Relaxed surfaces of Co2MnV (Fm-3m)

Miller indices refer to the conventional cell with roughly a = 5.8 Å. A slab's termination, or an adsorbate's site, needn't be the most stable one. Unless it was free, the lattice is the bulk crystal's, which may come from another functional.

A (110) slab (12 Co, 6 Mn and 6 V atoms, net moment 30.7 μB), relaxed in r2SCAN:
24
Lattice="4.0645 0 0 0 5.7481 0 0 0 24.7213" pbc="T T F"
Mn 0 0 7.13
V 0 2.874 7.326
Co 2.032 1.473 7.397
Co 2.032 4.275 7.397
V 2.032 0 9.265
Co 0 1.409 9.32
Mn 2.032 2.874 9.331
Co 0 4.339 9.32
V 0 2.874 11.33
Mn 0 0 11.351
Co 2.032 1.438 11.352
Co 2.032 4.311 11.352
V 2.032 0 13.391
Co 0 1.436 13.369
Mn 2.032 2.874 13.371
Co 0 4.312 13.369
Mn 0 0 15.39
Co 2.032 1.465 15.402
Co 2.032 4.283 15.402
V 0 2.874 15.456
Co 0 1.401 17.324
Co 0 4.348 17.324
V 2.032 0 17.395
Mn 2.032 2.874 17.591

A (331) slab (32 Co, 16 Mn and 16 V atoms, net moment 84.3 μB), relaxed in r2SCAN:
64
Lattice="4.0645 0 0 0 17.7169 0 0 0 25.1097" pbc="T T F"
V 0 2.785 7.442
Co 2.032 1.423 7.718
Co 0 10.172 7.732
Mn 0 17.645 7.812
Mn 2.032 8.768 7.911
Co 0 7.397 8.399
Co 2.032 16.295 8.393
V 2.032 6.055 8.644
V 0 14.935 8.66
Co 0 4.731 8.975
Co 2.032 13.574 9.025
Mn 2.032 3.319 9.184
Mn 0 12.132 9.208
Co 0 1.861 9.573
Co 2.032 10.72 9.563
V 2.032 0.447 9.883
V 0 9.329 9.858
Co 2.032 7.921 10.273
Co 0 16.816 10.252
Mn 0 6.536 10.628
Mn 2.032 15.38 10.594
Co 2.032 5.112 10.919
Co 0 13.96 10.939
V 0 3.72 11.241
V 2.032 12.572 11.2
Co 2.032 2.338 11.549
Co 0 11.203 11.555
Mn 0 0.947 11.897
Mn 2.032 9.81 11.865
Co 0 8.412 12.232
Co 2.032 17.258 12.212
V 0 15.847 12.545
V 2.032 6.998 12.564
Co 0 5.587 12.898
Co 2.032 14.433 12.877
Mn 2.032 4.182 13.213
Mn 0 13.036 13.244
Co 0 2.791 13.561
Co 2.032 11.643 13.555
V 2.032 1.409 13.869
V 0 10.274 13.91
Co 0 0.017 14.191
Co 2.032 8.886 14.17
Mn 0 7.466 14.516
Mn 2.032 16.31 14.481
Co 0 14.924 14.837
Co 2.032 6.03 14.857
V 0 4.682 15.227
V 2.032 13.516 15.251
Co 2.032 3.267 15.537
Co 0 12.126 15.547
Mn 0 1.81 15.925
Mn 2.032 10.714 15.901
Co 2.032 0.398 16.135
Co 0 9.271 16.084
V 2.032 7.91 16.45
V 0 16.79 16.465
Co 0 6.55 16.717
Co 2.032 15.448 16.711
Mn 0 14.078 17.199
Mn 2.032 5.201 17.298
Co 0 3.706 17.392
Co 2.032 12.674 17.378
V 2.032 2.344 17.668

A (111) slab (8 Co, 4 Mn and 4 V atoms, net moment 22.1 μB), relaxed in r2SCAN with the first 6 atoms held:
16
Lattice="4.0645 0 0 -2.0323 3.52 0 0 0 27.0051" pbc="T T F"
Co 0 0 11.428
Mn 0 2.347 12.258
Co 2.032 1.173 13.088
V 0 0 13.917
Co 0 2.347 14.747
Mn 2.032 1.173 15.577
V 0 2.347 7.401
Co 2.032 1.173 8.166
Mn 0 0 8.875
Co 0 2.347 9.792
V 2.032 1.173 10.616
Co 0 0 16.393
V 0 2.347 17.259
Co 2.032 1.173 18.061
Mn 0 0 18.849
Co 0 2.347 19.573

A (100) slab (8 Co, 4 Mn and 4 V atoms, net moment 20.7 μB), relaxed in r2SCAN with the first 8 atoms held:
16
Lattice="4.0645 0 0 0 4.0645 0 0 0 24.6192" pbc="T T F"
Co 2.032 0 10.154
Co 0 2.032 10.154
Mn 0 0 11.591
V 2.032 2.032 11.591
Co 2.032 0 13.028
Co 0 2.032 13.028
V 0 0 14.465
Mn 2.032 2.032 14.465
Co 2.032 0 7.367
Co 0 2.032 7.367
V 0 0 8.622
Mn 2.032 2.032 8.663
Co 2.032 0 15.899
Co 0 2.032 15.899
V 2.032 2.032 17.307
Mn 0 0 17.371
